Relaxed surfaces of SmNi4Si (Cmmm)

Miller indices refer to the conventional cell with roughly a = 5.1 Å, b = 8.2 Å, c = 3.9 Å. A slab's termination, or an adsorbate's site, needn't be the most stable one. Unless it was free, the lattice is the bulk crystal's, which may come from another functional.

A (110) slab (16 Ni, 4 Si and 4 Sm atoms), relaxed in r2SCAN with the first 12 atoms held:
24
Lattice="3.9244 0 0 0 4.8097 0 0 0 31.2441" pbc="T T F"
Ni 0 2.37 12.045
Ni 1.962 1.063 12.728
Si 1.962 3.468 12.728
Ni 0 4.565 13.411
Sm 0 2.125 14.885
Ni 1.962 4.53 14.885
Ni 0 4.495 16.359
Si 1.962 0.783 17.042
Ni 1.962 3.188 17.042
Ni 0 1.881 17.725
Ni 1.962 1.846 19.199
Sm 0 4.251 19.199
Ni 0 0.148 7.905
Si 1.962 1.331 8.413
Ni 1.962 3.8 8.53
Ni 0 2.458 8.853
Ni 1.962 2.398 10.54
Sm 0 0.002 10.564
Ni 0 1.793 20.714
Si 1.962 2.876 21.326
Ni 1.962 0.514 21.417
Ni 0 4.012 22.046
Ni 1.962 3.848 23.39
Sm 0 1.596 23.516

A (010) slab (16 Ni, 4 Si and 4 Sm atoms), relaxed in r2SCAN with the first 9 atoms held:
24
Lattice="3.9244 0 0 0 5.0815 0 0 0 30.5027" pbc="T T F"
Ni 0 0 13.107
Ni 1.962 1.27 13.856
Ni 1.962 3.811 13.856
Ni 0 2.541 14.605
Sm 0 0 15.898
Si 1.962 2.541 15.898
Ni 0 2.541 17.191
Ni 1.962 1.27 17.94
Ni 1.962 3.811 17.94
Sm 0 0 7.79
Si 1.962 2.541 7.829
Ni 0 2.541 9.005
Ni 1.962 1.243 9.765
Ni 1.962 3.838 9.765
Ni 0 0 10.515
Si 1.962 0 11.826
Sm 0 2.541 11.794
Ni 0 0 18.727
Si 1.962 0 19.988
Sm 0 2.541 19.973
Ni 0 0 21.475
Ni 1.962 1.318 21.856
Ni 1.962 3.763 21.856
Ni 0 2.541 22.528

A (041) slab (48 Ni, 12 Si and 12 Sm atoms), relaxed in r2SCAN:
72
Lattice="9.2053 0 0 2.805 9.7681 0 0 0 26.3285" pbc="T T F"
Sm 8.973 0.065 7.917
Ni 4.573 1.323 8.467
Ni 5.95 6.228 8.456
Si 2.328 1.922 8.758
Ni 6.934 2.024 8.809
Ni 7.564 4.382 8.804
Si 3.753 6.903 8.757
Ni 8.306 6.908 8.794
Ni 9.033 9.261 8.803
Ni 9.311 2.684 8.879
Ni 10.68 7.419 8.854
Sm 4.722 3.93 9.458
Sm 6.194 8.795 9.516
Ni 9.442 5.211 10.061
Ni 7.948 0.378 10.295
Ni 1.089 0.984 10.449
Ni 2.518 5.865 10.447
Ni 3.204 8.361 10.442
Si 5.688 1.023 10.486
Ni 1.825 3.458 10.45
Si 7.101 5.881 10.459
Ni 3.467 1.652 10.74
Ni 4.871 6.529 10.742
Sm 9.517 7.824 11.32
Sm 8.098 2.982 11.36
Ni 3.531 4.279 11.999
Ni 4.909 9.156 11.992
Ni 4.465 0.026 12.246
Si 10.468 4.922 12.245
Ni 6.583 7.365 12.249
Si 9.062 0.044 12.306
Ni 5.172 2.498 12.269
Ni 5.875 4.914 12.269
Ni 6.797 0.682 12.532
Ni 8.243 5.574 12.455
Sm 2.241 2.007 13.163
Sm 3.633 6.88 13.165
Ni 8.282 8.205 13.797
Ni 6.837 3.313 13.873
Si 6.017 8.843 14.022
Ni 8.497 1.522 14.08
Si 4.611 3.965 14.084
Ni 9.205 3.973 14.059
Ni 9.907 6.389 14.06
Ni 10.614 8.861 14.082
Ni 2.343 4.608 14.329
Ni 3.77 9.499 14.337
Sm 5.562 1.063 15.008
Sm 6.981 5.904 14.969
Ni 1.003 2.358 15.586
Ni 2.407 7.235 15.588
Si 9.391 7.864 15.843
Ni 2.67 0.526 15.886
Ni 3.356 3.022 15.882
Si 7.978 3.005 15.87
Ni 4.049 5.429 15.878
Ni 4.785 7.903 15.879
Ni 7.131 8.509 16.034
Ni 5.637 3.676 16.268
Sm 8.885 0.092 16.812
Sm 10.357 4.957 16.87
Ni 5.768 6.203 17.449
Ni 4.399 1.468 17.475
Ni 6.773 1.979 17.535
Ni 7.515 4.505 17.524
Ni 8.145 6.863 17.52
Ni 8.851 9.394 17.525
Si 2.12 1.984 17.571
Si 3.546 6.965 17.57
Ni 9.129 2.659 17.873
Ni 10.507 7.564 17.862
Sm 6.106 8.822 18.411

A (131) slab (40 Ni, 10 Si and 10 Sm atoms), relaxed in r2SCAN:
60
Lattice="8.6473 0 0 -0.3108 9.2001 0 0 0 25.6968" pbc="T T F"
Ni 0.162 0.514 8.107
Sm -0.004 3.293 8.676
Sm 4.198 7.92 8.717
Ni 7.04 7.926 8.722
Si 2.244 1.082 8.83
Ni 2.826 3.377 8.804
Ni 5.731 3.468 8.827
Ni 1.31 7.984 8.799
Ni 6.643 1.102 8.87
Ni 2.137 5.684 8.901
Si 6.491 5.664 8.866
Ni 4.346 1.667 9.691
Ni -0.099 6.267 9.748
Ni 2.608 9.143 10.722
Ni 5.744 0.013 10.826
Ni 2.09 2.286 10.83
Si 6.407 2.324 10.79
Ni 7.103 4.535 10.751
Ni 1.296 4.578 10.824
Sm 4.185 4.613 10.809
Si 1.958 6.917 10.808
Ni 6.239 6.895 10.812
Sm -0.309 9.184 10.823
Ni 8.5 2.899 11.829
Ni 4.022 7.5 11.808
Sm 4.166 1.248 12.846
Ni 7.009 1.219 12.77
Si 1.929 3.552 12.848
Ni 6.252 3.552 12.848
Ni 2.531 5.816 12.773
Ni 1.773 8.152 12.848
Si 6.097 8.152 12.848
Ni 1.327 1.288 12.923
Ni 5.496 5.885 12.927
Sm 8.339 5.856 12.851
Ni 4.005 4.205 13.868
Ni 8.172 8.804 13.888
Si 1.9 0.188 14.888
Ni 6.266 0.209 14.885
Ni 2.561 2.526 14.873
Sm 8.32 2.491 14.888
Ni 5.402 2.569 14.946
Ni 1.767 4.818 14.867
Si 6.098 4.78 14.907
Sm 3.855 7.12 14.874
Ni 6.761 7.091 14.871
Ni 0.939 7.161 14.975
Ni 3.957 0.837 15.949
Ni 8.159 5.437 16.006
Ni 1.72 1.42 16.796
Si 6.014 1.44 16.83
Ni 5.861 6.002 16.827
Ni 6.773 3.636 16.87
Ni 1.032 3.727 16.893
Si 1.613 6.022 16.867
Ni 2.236 8.32 16.898
Sm 3.862 3.811 17.021
Ni 5.153 8.378 16.975
Sm 7.996 8.384 16.98
Ni 3.695 6.59 17.59

A (201) slab (40 Ni, 10 Si and 10 Sm atoms), relaxed in r2SCAN:
60
Lattice="6.2076 0 0 -1.6684 12.3026 0 0 0 26.1239" pbc="T T F"
Si -1.453 12.118 7.987
Sm 0.798 10.126 8.703
Ni -0.204 1.875 8.843
Sm 1.594 4.066 8.77
Ni 2.022 0.811 8.876
Ni 4.745 4.011 8.909
Ni 3.556 6.072 8.879
Ni 1.242 7.043 8.908
Ni -0.981 7.942 8.902
Ni 4.035 10.173 8.872
Ni 2.677 12.241 8.878
Si 3.895 2.027 9.788
Si 3.086 8.155 9.82
Ni 1.833 2.138 10.878
Ni -0.415 3.095 10.924
Ni 3.497 4.046 10.926
Ni 2.265 6.149 10.937
Sm -0.835 6.152 10.94
Ni 1.003 8.298 10.907
Ni -1.245 9.248 10.93
Ni 2.67 10.206 10.859
Ni 1.404 12.298 10.927
Sm 6.19 0.023 10.992
Si 1.439 4.165 11.972
Si 0.615 10.31 11.978
Ni 2.477 11.383 13.04
Ni 1.901 0.063 13.072
Ni 0.623 2.167 13.062
Sm 3.727 2.167 13.062
Ni 5.553 4.272 13.052
Ni 3.308 5.254 13.084
Ni 1.05 6.223 13.055
Ni -0.211 8.319 13.062
Sm 2.892 8.319 13.062
Ni 4.735 10.414 13.069
Si 5.17 6.327 14.146
Si 6.014 0.17 14.152
Sm 1.264 4.311 15.131
Ni 3.957 0.289 15.198
Ni 1.66 1.24 15.2
Ni 5.621 2.196 15.246
Ni 4.381 4.339 15.197
Ni 0.822 7.389 15.193
Ni 4.782 8.339 15.217
Sm 0.412 10.485 15.184
Ni 3.52 10.488 15.186
Ni 3.115 6.432 15.264
Si 3.558 2.307 16.336
Si 2.699 8.482 16.304
Ni 2.708 0.324 17.215
Ni 5.432 3.524 17.247
Ni 3.108 4.396 17.245
Ni 0.558 8.695 17.222
Ni 4.543 9.595 17.216
Ni 2.229 10.566 17.244
Ni 1.45 2.459 17.281
Ni 1.75 6.464 17.252
Sm 5.859 0.269 17.354
Sm 4.987 6.511 17.421
Si 1.03 4.519 18.137

A (130) slab (40 Ni, 10 Si and 10 Sm atoms), relaxed in r2SCAN:
60
Lattice="7.8489 0 0 0 8.6473 0 0 0 27.4592" pbc="T T F"
Si 5.887 2.684 7.956
Ni 5.887 6.913 8.021
Sm 3.995 0.356 8.913
Sm 7.778 0.356 8.913
Ni 0.015 3.253 8.937
Ni 3.909 3.253 8.937
Ni 5.887 4.695 9.013
Ni 0.033 6.021 8.99
Ni 3.892 6.021 8.99
Ni 1.962 4.61 9.149
Ni 1.962 2.409 10.102
Si 1.962 6.718 10.091
Ni 5.887 2.379 10.194
Si 5.887 6.754 10.197
Ni 1.962 0.17 11.199
Ni 0.011 7.371 11.222
Ni 3.913 7.371 11.222
Ni 5.887 0.168 11.313
Ni 3.925 1.608 11.373
Ni 7.848 1.608 11.373
Sm 0.002 4.487 11.357
Sm 3.923 4.487 11.357
Si 1.962 2.224 12.506
Ni 1.962 6.589 12.507
Ni 5.887 6.591 12.543
Si 5.887 2.24 12.583
Sm 0 0 13.73
Sm 3.924 0 13.73
Ni 0.01 2.835 13.656
Ni 3.914 2.835 13.656
Ni 1.962 4.317 13.713
Ni 5.887 4.33 13.746
Ni 3.934 5.812 13.804
Ni 7.839 5.812 13.804
Ni 1.962 2.057 14.916
Si 1.962 6.408 14.876
Ni 5.887 2.058 14.952
Si 5.887 6.423 14.953
Sm 3.926 4.16 16.102
Sm 7.847 4.16 16.102
Ni 0.001 7.039 16.086
Ni 3.924 7.039 16.086
Ni 1.962 8.479 16.147
Ni 3.936 1.276 16.237
Ni 7.837 1.276 16.237
Ni 5.887 8.477 16.26
Si 1.962 1.893 17.262
Ni 1.962 6.269 17.265
Si 5.887 1.929 17.368
Ni 5.887 6.238 17.358
Ni 5.887 4.038 18.31
Ni 1.962 3.952 18.446
Ni 3.957 2.627 18.469
Ni 7.816 2.627 18.469
Ni 3.939 5.394 18.522
Ni 7.834 5.394 18.522
Sm 0.07 8.292 18.546
Sm 3.854 8.292 18.546
Ni 1.962 1.734 19.438
Si 1.962 5.964 19.503

A (221) slab (48 Ni, 12 Si and 12 Sm atoms), relaxed in r2SCAN:
72
Lattice="9.2053 0 0 -2.2211 9.3595 0 0 0 26.803" pbc="T T F"
Sm 0.069 0.009 7.895
Ni 3.457 3.222 8.493
Ni 2.295 7.948 8.502
Si 5.723 2.727 8.74
Si 4.587 7.421 8.734
Ni 6.26 0.42 8.767
Ni 1.146 2.638 8.776
Ni 5.061 5.128 8.794
Ni -0.079 7.573 8.791
Ni 7.953 2.137 9.046
Ni 6.823 6.773 9.041
Sm 2.235 5.452 9.496
Sm 3.403 0.787 9.601
Ni 6.908 4.211 10.035
Ni 5.728 8.815 10.223
Si -0.139 3.568 10.534
Ni -0.684 5.91 10.549
Ni 0.439 1.178 10.56
Ni 4.514 3.544 10.608
Si -1.26 8.218 10.613
Ni 3.375 8.208 10.608
Ni 2.139 2.958 10.9
Ni 1.042 7.611 10.905
Sm 6.713 1.616 11.505
Sm 5.588 6.236 11.505
Ni 0.984 4.938 12.05
Ni 2.084 0.243 12.107
Ni 7.807 4.322 12.429
Ni 3.771 1.983 12.459
Si 3.195 4.326 12.457
Ni 2.655 6.662 12.455
Si 2.1 9.001 12.469
Ni 6.706 9.005 12.466
Ni 5.446 3.714 12.843
Ni 4.348 8.406 12.814
Sm 0.83 2.406 13.401
Sm -0.275 7.038 13.402
Ni 5.413 1.038 13.989
Ni 4.315 5.73 13.96
Ni 3.055 0.439 14.337
Si 7.661 0.443 14.334
Ni 7.106 2.782 14.348
Si 6.566 5.118 14.346
Ni 5.99 7.461 14.344
Ni 1.954 5.123 14.373
Ni -1.528 9.201 14.696
Ni -0.428 4.506 14.753
Sm 4.173 3.208 15.298
Sm 3.048 7.828 15.298
Ni 8.719 1.833 15.898
Ni 7.622 6.487 15.903
Si 1.816 1.226 16.19
Ni 6.386 1.236 16.195
Ni 5.247 5.9 16.195
Ni 0.117 8.266 16.243
Ni 1.239 3.534 16.254
Si 0.695 5.876 16.269
Ni 4.033 0.629 16.58
Ni 2.853 5.233 16.768
Sm 6.358 8.657 17.202
Sm 7.526 3.992 17.307
Ni 2.938 2.671 17.762
Ni 1.808 7.307 17.757
Ni 0.635 1.871 18.012
Ni 4.7 4.316 18.009
Ni -0.59 6.806 18.027
Ni 3.501 9.024 18.036
Si 5.174 2.023 18.068
Si 4.038 6.717 18.063
Ni 7.466 1.496 18.301
Ni 6.304 6.222 18.31
Sm 2.707 0.076 18.908
